Relaxed structures: amorphous Si87Al13 oxynitride with 55% N

A learned potential made each cell by melting and quenching, and DFT then relaxed it at 0 K.

A cell of the glass, with its volume free (Al6N34O28Si35), relaxed in r2SCAN+rVV10:
103
Lattice="10.5231 0 0 0 10.5231 0 0 0 10.5231" pbc="T T T"
O 3.153 5.284 0.003
N 5.143 3.617 0.1
Si 0.038 6.681 0.162
Si 6.97 3.819 0.426
Si 3.455 6.834 0.434
N 7.879 5.184 0.612
N 4.652 0.869 0.663
O 0.916 9.731 0.808
O 8.784 0.354 0.93
Al 10.456 0.836 0.97
O 2.242 7.574 1.191
Al 9.53 4.851 1.472
O 4.582 7.297 1.484
Si 6.13 7.763 1.499
N 6.301 9.518 1.787
N 6.57 2.866 1.862
Si 5.024 3.637 1.945
N 10.28 6.539 1.873
Si 1.981 8.961 1.996
Si 7.929 10.158 2.079
Si 4.828 10.451 2.057
O 0.681 1.45 2.382
O 5.357 5.099 2.435
N 9.244 3.316 2.631
N 3.322 9.767 2.559
N 8.739 8.832 2.712
Si 7.764 2.529 3.013
Si 10.039 7.727 3.01
N 3.754 3.301 3.06
N 6.565 7.145 3.105
O 1.173 4.021 3.204
Si 0.185 2.688 3.292
N 7.773 0.818 3.376
N 1.138 8.382 3.369
O 3.106 6.042 3.586
N 5.067 0.596 3.763
Si 2.639 4.411 3.762
Al 5.457 5.906 3.942
Si 7.743 8.031 3.908
Al 4.088 2.087 4.324
Si 2.165 7.284 4.259
O 7.049 3.116 4.377
N 9.164 7.222 4.444
Al 3.439 10.136 4.431
Si 6.616 0.234 4.501
O 2.579 1.255 4.706
O 0.177 2.164 4.858
O 3.317 8.298 5.035
N 6.871 9.13 4.993
N 1.135 6.393 5.184
N 2.564 4.163 5.527
N 5.199 5.275 5.749
Si 10.047 6.707 5.743
Si 1.29 1.383 5.796
Si 6.616 2.845 5.885
N 4.842 2.591 6.035
O 1.165 10.246 5.959
N 6.75 1.04 6.188
Si 1.228 5.034 6.232
O 7.133 6.869 6.186
O 9.285 10.302 6.24
N 4.071 10.333 6.259
Si 4.059 4.178 6.427
N 9.994 5.065 6.351
Si 6.626 8.369 6.525
Si 3.756 8.748 6.704
N 7.309 3.969 6.88
Si 0.039 9.539 6.915
Si 4.937 1.045 6.991
N 10.422 7.84 6.995
Si 7.995 0.146 7.119
Si 6.548 5.545 7.084
N 1.456 2.06 7.303
N 5.172 8.182 7.412
Si 8.834 4.559 7.521
O 2.448 8.257 7.474
O 7.429 9.253 7.63
O 1.666 5.684 7.7
O 3.821 4.104 8.042
Si 1.252 7.241 7.951
O 9.577 3.361 8.285
N 8.014 5.801 8.309
O 8.462 0.95 8.367
O 5.518 5.841 8.35
O 0.32 9.932 8.498
N 4.94 1.16 8.656
Si 1.273 2.228 8.903
Si 5.341 7.337 8.959
Si 9.004 2.183 9.252
N 1.101 7.627 9.595
O 3.878 7.576 9.586
O 2.636 10.229 9.566
Si 3.708 3.958 9.68
Si 1.262 9.335 9.679
Si 3.633 0.978 9.822
N 2.718 2.5 9.814
N 0.012 1.799 9.948
Si 7.903 6.407 9.898
N 7.544 2.598 9.951
Al 5.943 1.742 10.142
O 9.17 7.386 10.166
N 6.506 7.41 10.253
O 0.057 5.062 10.469

A cell of the glass, with its volume free (Al5N33O26Si34), relaxed in r2SCAN+rVV10:
98
Lattice="10.4465 0 0 0 10.4465 0 0 0 10.4465" pbc="T T T"
N 7.292 2.909 0.021
Al 1.486 9.62 0.229
Si 5.127 8.355 0.415
O 4.674 9.919 0.457
O 8.952 10.274 0.473
N 6.778 8.258 0.701
Si 7.124 6.555 0.835
N 0.571 4.52 0.977
O 3.121 3.756 1.088
Si 2.216 5.063 1.088
Si 6.619 2.199 1.448
Si 7.81 9.579 1.371
N 4.859 1.943 1.65
O 4.206 7.718 1.555
N 6.788 0.451 1.721
N 8.348 5.663 1.673
O 0.898 9.345 1.774
Si 5.086 0.295 1.946
N 5.888 5.752 1.852
Si 9.958 5.286 2.181
Si 3.563 2.842 2.349
O 8.552 8.624 2.392
O 2.878 5.897 2.519
N 0.384 6.673 2.532
Si 4.552 6.489 2.61
N 7.264 3.21 2.725
Si 7.157 4.959 2.703
Al 10.23 8.429 2.706
O 2.241 1.978 2.823
N 9.844 1.596 2.87
N 4.255 10.018 3.224
Si 8.859 2.73 3.514
N 4.258 3.775 3.615
N 9.616 4.324 3.642
Si 1.674 6.588 3.586
Si 0.853 1.541 3.663
N 4.823 7.194 4.139
N 2.244 8.065 4.182
O 6.855 5.136 4.301
Si 3.853 8.63 4.261
N 5.773 1.432 4.423
Al 6.177 3.277 4.404
O 1.31 0.192 4.543
O 8.035 10.181 4.52
Si 4.355 0.608 4.642
O 1.451 5.397 4.646
N 10.109 8.474 4.597
O 8.023 2.365 4.987
Si 0.249 4.338 5.01
Si 7.163 0.908 5.15
N 0.745 2.668 5.078
Si 1.121 9.079 5.082
O 3.355 1.868 5.234
Si 3.871 3.587 5.238
O 7.506 7.696 5.242
Si 8.619 8.83 5.249
Al 6.231 6.561 5.274
N 3.886 9.747 5.621
N 5.335 3.738 5.963
Si 1.965 2.29 6.187
N 2.645 3.859 6.416
O 10.092 4.895 6.441
O 6.645 0.327 6.592
N 1.54 8.964 6.766
O 8.817 9.319 6.847
Si 2.923 9.971 7.026
N 5.954 6.126 7.106
N 2.069 1.131 7.398
Si 5.627 4.427 7.43
Si 7.527 9.911 7.649
O 2.918 6.339 7.799
Si 2.802 4.679 7.889
Si 10.347 5.389 7.983
O 10.377 7.048 8.045
N 6.936 3.593 8.12
Si 0.748 8.499 8.228
O 3.925 9.766 8.243
O 6.787 8.576 8.276
O 4.298 4.308 8.444
Si 6.268 7.042 8.463
N 7.911 0.763 8.711
N 1.278 4.457 8.663
Si 1.288 1.033 8.951
Si 6.787 2.086 8.976
N 0.181 10.029 8.988
O 5.303 1.539 9.051
N 9.33 4.647 9.187
Si 3.025 7.064 9.245
O 4.73 7.517 9.438
Al 4.028 0.51 9.512
N 10.428 2.043 9.542
Si 7.673 4.381 9.45
N 1.912 8.251 9.479
Si 9.366 0.63 9.593
N 7.001 6.009 9.659
Si 0.2 3.746 9.854
N 2.379 0.722 10.168
O 2.885 5.971 10.41

A cell of the glass, with its volume free (Al5N33O28Si35), relaxed in r2SCAN+rVV10:
101
Lattice="10.8779 0 0 0 10.8779 0 0 0 10.8779" pbc="T T T"
N 7.145 4.253 0
Si 2.805 9.277 0.054
N 9.749 3.358 0.153
O 0.822 7.83 0.177
O 3.418 1.967 0.301
Si 10.555 4.81 0.412
Si 5.518 10.339 0.363
Si 10.856 10.685 0.376
Si 5.578 4.755 0.464
O 2.558 5.974 0.805
O 9.331 5.828 0.917
N 8.068 8.429 0.926
N 8.135 1.528 1.119
N 6.292 6.263 1.12
O 5.435 8.848 1.122
O 0.019 1.236 1.239
Si 7.791 5.352 1.175
Si 9.651 2.249 1.459
N 5.545 0.67 1.624
Si 4.415 2.008 1.61
O 0.712 4.485 1.636
N 5.165 3.594 1.734
Si 6.622 7.853 1.658
Si 1.037 8.378 1.734
N 2.63 9.016 1.737
N 10.68 9.541 1.693
Si 9.085 9.125 2.107
Si 1.834 5.553 2.193
Si 7.139 0.904 2.356
N 7.643 4.651 2.734
N 1.034 6.988 2.741
O 3.458 1.831 2.913
O 9.634 2.874 2.981
N 8.206 10.496 3.002
Si 6.232 3.713 3.081
Al 3.262 9.872 3.194
N 2.776 4.684 3.301
N 9.414 8.004 3.421
Al 2.284 2.925 3.542
N 6.711 7.836 3.464
N 6.749 2.097 3.576
Si 8.974 4.201 3.709
O 10.113 5.323 3.796
Si 10.66 6.887 3.872
O 4.644 9.458 4.093
O 2.121 10.508 4.237
O 4.316 6.867 4.293
O 1.082 2.079 4.374
O 5.464 4.494 4.507
Si 8.095 7.856 4.451
Si 5.367 8.102 4.506
Si 8.926 10.635 4.545
Si 3.641 5.423 4.594
O 10.507 10.636 4.62
Si 1.017 0.551 4.916
Si 7.493 2.212 5.133
N 8.129 3.81 5.17
O 8.51 1.037 5.427
O 8.237 9.332 5.418
O 8.526 6.682 5.485
N 0.319 7.122 5.467
Si 6.602 4.295 5.877
N 2.818 5.299 5.98
N 6.115 8.12 6.11
N 6.247 2.651 6.282
Si 9.888 6.548 6.441
O 1.248 0.609 6.531
O 3.775 1.324 6.491
Si 1.427 6.056 6.467
Si 5.36 1.273 6.563
N 6.191 10.827 6.61
Si 7.069 9.48 6.771
N 0.012 5.164 6.984
N 6.618 5.471 7.049
Si 2.63 0.464 7.339
Si 5.857 6.976 7.343
O 3.022 9.798 7.547
O 1.641 7.094 7.737
O 4.314 7.072 7.841
N 9.281 6.839 8.022
Al 2.918 8.176 8.064
O 7.902 9.215 8.087
Si 7.802 5.959 8.376
Si 10.288 5.446 8.548
O 2.648 1.309 8.733
N 8.786 4.626 8.879
N 6.557 7.031 8.981
O 8.009 1.999 9.383
Al 4.779 6.783 9.643
N 0.502 5.505 9.913
N 3.085 7.79 9.934
Al 8.103 9.191 9.895
Si 8.351 3.45 10.008
Si 2.867 0.743 10.228
O 4.552 5.141 10.183
N 6.844 10.52 10.274
N 9.457 10.554 10.284
Si 8.113 0.735 10.437
Si 1.755 6.659 10.418
N 4.031 10.367 10.439
N 1.571 10.522 10.579

A cell of the glass, with its volume free (Al5N33O26Si34), relaxed in r2SCAN+rVV10:
98
Lattice="10.4881 0 0 0 10.4881 0 0 0 10.4881" pbc="T T T"
N 0.221 5.03 0.124
N 10.11 2.1 0.177
Al 7.903 0.916 0.279
Si 6.845 3.988 0.592
Si 9.381 6.072 0.749
N 7.2 2.373 0.928
N 8.419 4.639 0.905
O 3.002 4.473 1.05
O 1.594 7.509 1.097
N 2.403 1.111 1.266
O 4.752 6.488 1.385
Si 0.613 1.012 1.487
N 0.06 9.805 1.607
O 5.539 9.065 1.797
N 5.675 4.029 1.867
Si 4.308 5.008 1.876
N 7.865 10.418 1.916
N 9.641 7.049 2.118
Si 0.5 8.175 2.058
Si 6.38 2.526 2.415
Si 5.37 7.571 2.436
Si 3.537 1.2 2.6
N 5.288 1.175 2.582
Si 6.32 10.229 2.621
Si 9.334 10.258 2.769
N 10.093 1.35 2.98
O 6.807 7.091 2.975
O 3.135 10.279 3.215
O 3.006 2.492 3.426
O 3.858 5.092 3.411
O 4.129 7.799 3.477
O 10.063 3.963 3.562
Al 8.333 6.449 3.58
N 1.398 8.302 3.577
N 7.491 2.678 3.76
Si 9.259 2.543 3.903
Si 3.021 8.874 3.948
Si 3.277 3.86 4.243
N 9.366 9.242 4.243
O 6.635 9.779 4.189
O 1.875 4.473 4.716
Si 0.311 4.794 4.742
N 9.97 6.401 4.697
Si 0.178 8.05 4.684
N 7.443 5.265 4.902
Si 7.867 9.296 5.127
O 4.437 3.475 5.284
Si 7.519 3.587 5.271
N 3.495 9.344 5.517
O 7.795 7.724 5.573
N 9.045 2.754 5.659
O 5.385 7.173 5.871
Si 6.835 6.428 5.975
N 0.798 7.658 6.232
O 7.864 10.231 6.444
N 0.074 4.695 6.483
Si 10.211 6.343 6.507
Si 4.448 8.35 6.471
Si 5.034 3.08 6.723
Al 3.4 0.301 6.782
N 6.689 3.44 6.782
O 5.053 1.411 6.862
Si 9.795 3.286 7.133
O 2.654 1.844 7.229
O 1.751 9.848 7.306
Si 1.87 8.146 7.392
N 3.403 7.52 7.599
N 6.959 5.936 7.67
O 9.359 6.781 7.742
O 0.108 2.049 7.81
N 4.91 9.511 7.754
N 4.214 3.933 7.962
Si 8.049 10 8.053
Si 7.292 4.251 8.198
O 7.491 8.506 8.325
O 9.639 10.021 8.335
Al 5.534 0.664 8.47
Si 3.253 2.643 8.546
N 8.895 3.787 8.603
Si 8.009 7.028 8.585
Si 0.681 9.79 8.627
Al 5.063 5.459 8.756
N 1.03 8.15 8.932
Si 4.357 8.347 8.901
N 7.256 0.568 9.082
Si 0.742 2.024 9.308
N 4.049 1.284 9.426
N 1.909 3.279 9.426
O 5.244 7.102 9.36
N 1.338 0.461 9.614
N 6.306 4.374 9.562
O 2.586 6.122 9.707
O 8.502 6.896 10.104
Si 2.151 7.682 10.112
N 3.333 9.02 10.11
Si 2.936 0.299 10.28
Si 9.505 3.768 10.367
Si 1.894 4.748 10.357
